Relaxed structures from a DFT study of the reaction PH3(g) → PH2* + H* (dissociative adsorption) at two bonded surface atoms (bare Ge and bare Ge) on otherwise H-covered Ge(110)

They can include metastable forms and reference structures, such as a clean host or a free molecule. Learned potentials proposed many of the starting structures, and made any amorphous part.

A slab (Ge60H25P), relaxed in r2SCAN+rVV10 with the first 24 atoms held:
86
Lattice="12.0007 0 0 0 11.3144 0 0 0 25" pbc="T T F"
H 0 0.889 6
H 4 0.889 6
H 8.001 0.889 6
H 2 3.354 6
H 6 3.354 6
H 10.001 3.354 6
H 0 6.546 6
H 4 6.546 6
H 8.001 6.546 6
H 2 9.011 6
H 6 9.011 6
H 10.001 9.011 6
Ge 0 0 7.257
Ge 4 0 7.257
Ge 8.001 0 7.257
Ge 2 4.243 7.257
Ge 6 4.243 7.257
Ge 10.001 4.243 7.257
Ge 0 5.657 7.257
Ge 4 5.657 7.257
Ge 8.001 5.657 7.257
Ge 2 9.9 7.257
Ge 6 9.9 7.257
Ge 10.001 9.9 7.257
Ge -0.001 1.415 9.237
Ge 4.003 1.415 9.235
Ge 7.997 1.417 9.236
Ge 2 2.825 9.233
Ge 5.999 2.83 9.236
Ge 9.999 2.826 9.236
Ge 0.001 7.074 9.235
Ge 3.999 7.066 9.247
Ge 7.999 7.072 9.237
Ge 2.003 8.484 9.236
Ge 5.998 8.482 9.234
Ge 9.999 8.485 9.236
Ge 7.992 0.007 11.231
Ge 2.009 4.248 11.219
Ge 5.992 4.24 11.228
Ge 9.996 4.245 11.224
Ge -0.001 5.655 11.225
Ge 7.992 5.655 11.227
Ge 2.005 9.895 11.231
Ge 6.003 9.89 11.229
Ge 9.993 9.908 11.224
Ge 0.005 11.311 11.229
Ge 4.005 11.308 11.221
Ge 4.005 5.673 11.262
Ge 4.029 1.411 13.212
Ge 7.982 1.426 13.225
Ge 11.988 1.416 13.227
Ge 2.013 2.797 13.201
Ge 9.991 2.828 13.216
Ge 5.997 2.868 13.247
Ge 7.989 7.058 13.227
Ge 11.999 7.101 13.197
Ge 2.033 8.466 13.212
Ge 5.981 8.465 13.214
Ge 9.979 8.479 13.203
Ge 4.008 7.01 13.32
Ge 2.155 4.498 14.967
Ge 5.886 4.336 15.2
Ge 9.991 4.257 15.184
Ge 7.969 5.62 15.199
Ge 11.991 5.649 15.154
Ge 1.996 9.899 15.183
Ge 6.005 9.897 15.185
Ge 9.976 9.895 15.177
Ge 4.002 11.278 15.173
Ge 7.991 11.3 15.189
Ge 11.982 11.265 15.174
Ge 4.054 5.987 15.6
H 11.945 0.825 16.45
H 4.006 0.86 16.436
H 5.995 3.376 16.417
H 10.04 3.362 16.442
H 0.055 6.514 16.433
H 8.02 6.539 16.438
H 9.987 9.005 16.436
H 8.003 0.866 16.455
H 1.996 9.022 16.45
H 6 9.017 16.45
P 2.098 3.327 17.063
H 1.286 2.202 17.323
H 3.351 2.881 17.525
H 1.718 4.195 18.104

A slab (Ge60H25P), relaxed in r2SCAN+rVV10 with the first 24 atoms held:
86
Lattice="12.0007 0 0 0 11.3144 0 0 0 25" pbc="T T F"
H 0 0.889 6
H 4 0.889 6
H 8.001 0.889 6
H 2 3.354 6
H 6 3.354 6
H 10.001 3.354 6
H 0 6.546 6
H 4 6.546 6
H 8.001 6.546 6
H 2 9.011 6
H 6 9.011 6
H 10.001 9.011 6
Ge 0 0 7.257
Ge 4 0 7.257
Ge 8.001 0 7.257
Ge 2 4.243 7.257
Ge 6 4.243 7.257
Ge 10.001 4.243 7.257
Ge 0 5.657 7.257
Ge 4 5.657 7.257
Ge 8.001 5.657 7.257
Ge 2 9.9 7.257
Ge 6 9.9 7.257
Ge 10.001 9.9 7.257
Ge 0.002 1.418 9.235
Ge 3.996 1.416 9.235
Ge 8.002 1.415 9.236
Ge 2 2.834 9.248
Ge 5.998 2.825 9.234
Ge 10.002 2.828 9.237
Ge 0.001 7.07 9.236
Ge 3.999 7.076 9.234
Ge 8.001 7.075 9.235
Ge 1.997 8.484 9.235
Ge 6 8.485 9.237
Ge 10.005 8.483 9.235
Ge -0.001 0.01 11.23
Ge 3.992 0.004 11.23
Ge 6 4.245 11.222
Ge 10.007 4.246 11.226
Ge 0.007 5.661 11.229
Ge 3.99 5.653 11.222
Ge 8.004 5.656 11.222
Ge 1.995 9.902 11.224
Ge 5.995 9.903 11.228
Ge 10.011 9.892 11.23
Ge 8.009 11.303 11.22
Ge 1.993 4.23 11.261
Ge 0.019 1.442 13.211
Ge 3.96 1.435 13.208
Ge 8.023 1.415 13.199
Ge 6.003 2.788 13.185
Ge 10.009 2.842 13.224
Ge 3.992 7.101 13.208
Ge 8.009 7.073 13.214
Ge 1.972 8.485 13.218
Ge 6.013 8.486 13.226
Ge 10.019 8.473 13.226
Ge 1.991 2.9 13.324
Ge 0.002 7.03 13.251
Ge 3.854 5.397 14.977
Ge 6.014 4.23 15.142
Ge 3.995 0.005 15.18
Ge 8.019 0.003 15.177
Ge 11.988 0.011 15.181
Ge 10.031 4.277 15.198
Ge 0.111 5.566 15.207
Ge 8.007 5.636 15.178
Ge 1.987 9.943 15.173
Ge 10.006 9.916 15.188
Ge 6.009 9.954 15.17
Ge 1.946 3.92 15.609
H 4 0.881 16.447
H 8.01 0.897 16.433
H 11.992 0.889 16.447
H 5.96 3.363 16.42
H 9.974 3.357 16.435
H 7.956 6.53 16.438
H 11.995 6.524 16.421
H 1.97 9.056 16.441
H 6.031 9.083 16.449
H 10 9.038 16.455
P 4.134 6.553 17.06
H 5.321 7.262 17.334
H 3.158 7.482 17.475
H 4.104 5.629 18.121

A slab (Ge60H25P), relaxed in r2SCAN+rVV10 with the first 24 atoms held:
86
Lattice="12.0007 0 0 0 11.3144 0 0 0 25" pbc="T T F"
H 0 0.889 6
H 4 0.889 6
H 8.001 0.889 6
H 2 3.354 6
H 6 3.354 6
H 10.001 3.354 6
H 0 6.546 6
H 4 6.546 6
H 8.001 6.546 6
H 2 9.011 6
H 6 9.011 6
H 10.001 9.011 6
Ge 0 0 7.257
Ge 4 0 7.257
Ge 8.001 0 7.257
Ge 2 4.243 7.257
Ge 6 4.243 7.257
Ge 10.001 4.243 7.257
Ge 0 5.657 7.257
Ge 4 5.657 7.257
Ge 8.001 5.657 7.257
Ge 2 9.9 7.257
Ge 6 9.9 7.257
Ge 10.001 9.9 7.257
Ge 4.006 1.414 9.236
Ge 7.993 1.413 9.239
Ge 11.998 1.414 9.236
Ge 2 2.817 9.228
Ge 5.999 2.834 9.238
Ge 9.998 2.825 9.237
Ge 0.002 7.079 9.23
Ge 4.002 7.072 9.243
Ge 8.002 7.074 9.237
Ge 2.004 8.487 9.237
Ge 6.001 8.485 9.237
Ge 10.001 8.49 9.238
Ge 0.011 0.007 11.234
Ge 4.009 0.001 11.229
Ge 7.99 0.003 11.239
Ge 5.997 4.244 11.231
Ge 9.999 4.248 11.222
Ge 2.009 4.257 11.204
Ge 0 5.665 11.22
Ge 7.997 5.66 11.227
Ge 2.01 9.903 11.228
Ge 5.994 9.878 11.242
Ge 9.999 9.916 11.224
Ge 4.004 5.672 11.252
Ge 0.001 1.431 13.23
Ge 4.036 1.418 13.221
Ge 7.991 1.43 13.228
Ge 2.028 2.821 13.213
Ge 10.002 2.834 13.214
Ge 6.007 2.87 13.247
Ge 7.995 7.058 13.23
Ge 11.993 7.117 13.185
Ge 5.973 8.442 13.235
Ge 2.016 8.493 13.222
Ge 9.973 8.497 13.207
Ge 3.957 6.996 13.318
Ge 2.21 4.603 14.873
Ge 0.031 5.658 15.147
Ge 5.925 4.329 15.202
Ge 10.026 4.269 15.177
Ge 8 5.624 15.199
Ge 2.002 9.925 15.198
Ge 6.006 9.894 15.188
Ge 9.992 9.915 15.182
Ge 4.017 11.291 15.188
Ge 7.994 11.3 15.189
Ge 11.994 11.295 15.188
Ge 4.084 5.962 15.646
H 4.053 0.868 16.445
H 2.127 2.6 16.372
H 6.034 3.378 16.419
H 10.072 3.379 16.436
H 8.043 6.546 16.435
H 0.082 6.553 16.401
H 10.003 9.019 16.435
H 7.987 0.865 16.454
H 11.958 0.867 16.451
H 1.998 9.032 16.453
H 6.008 9.026 16.459
H 0.582 3.42 17.486
P 1.795 2.734 17.753
H 2.541 3.934 17.906
